Relaxed surfaces of NdMo2O7 (P42/mnm)

Miller indices refer to the conventional cell with roughly a = 5.4 Å, c = 17.5 Å. A slab's termination, or an adsorbate's site, needn't be the most stable one. Unless it was free, the lattice is the bulk crystal's, which may come from another functional.

A (001) slab (8 Mo, 4 Nd and 28 O atoms), relaxed in r2SCAN with the first 16 atoms held:
40
Lattice="5.3924 0 0 0 5.3924 0 0 0 32.1206" pbc="T T F"
O 0 0 13.204
O 2.696 0 13.431
O 0 2.696 13.431
O 2.696 2.696 13.843
Mo 1.343 1.343 13.897
Mo 4.049 4.049 13.897
O 1.119 1.119 15.532
O 4.274 4.274 15.532
O 3.815 1.578 16.589
O 1.578 3.815 16.589
Mo 4.039 1.353 18.223
Mo 1.353 4.039 18.223
O 0 0 18.278
O 2.696 0 18.69
O 0 2.696 18.69
O 2.696 2.696 18.917
O 1.122 1.122 7.757
O 4.271 4.271 7.757
Mo 1.342 1.342 9.39
O 2.696 2.696 9.434
Mo 4.051 4.051 9.39
O 2.696 0 9.858
O 0 2.696 9.858
O 0 0 10.086
Nd 4.004 1.388 11.647
O 1.605 1.605 11.646
O 3.787 3.787 11.646
Nd 1.388 4.004 11.647
O 4.301 1.091 20.475
Nd 1.308 1.308 20.474
Nd 4.085 4.085 20.474
O 1.091 4.301 20.475
O 2.696 2.696 22.034
O 2.696 0 22.262
O 0 2.696 22.262
O 0 0 22.687
Mo 4.038 1.355 22.731
Mo 1.355 4.038 22.731
O 3.818 1.575 24.364
O 1.575 3.818 24.364
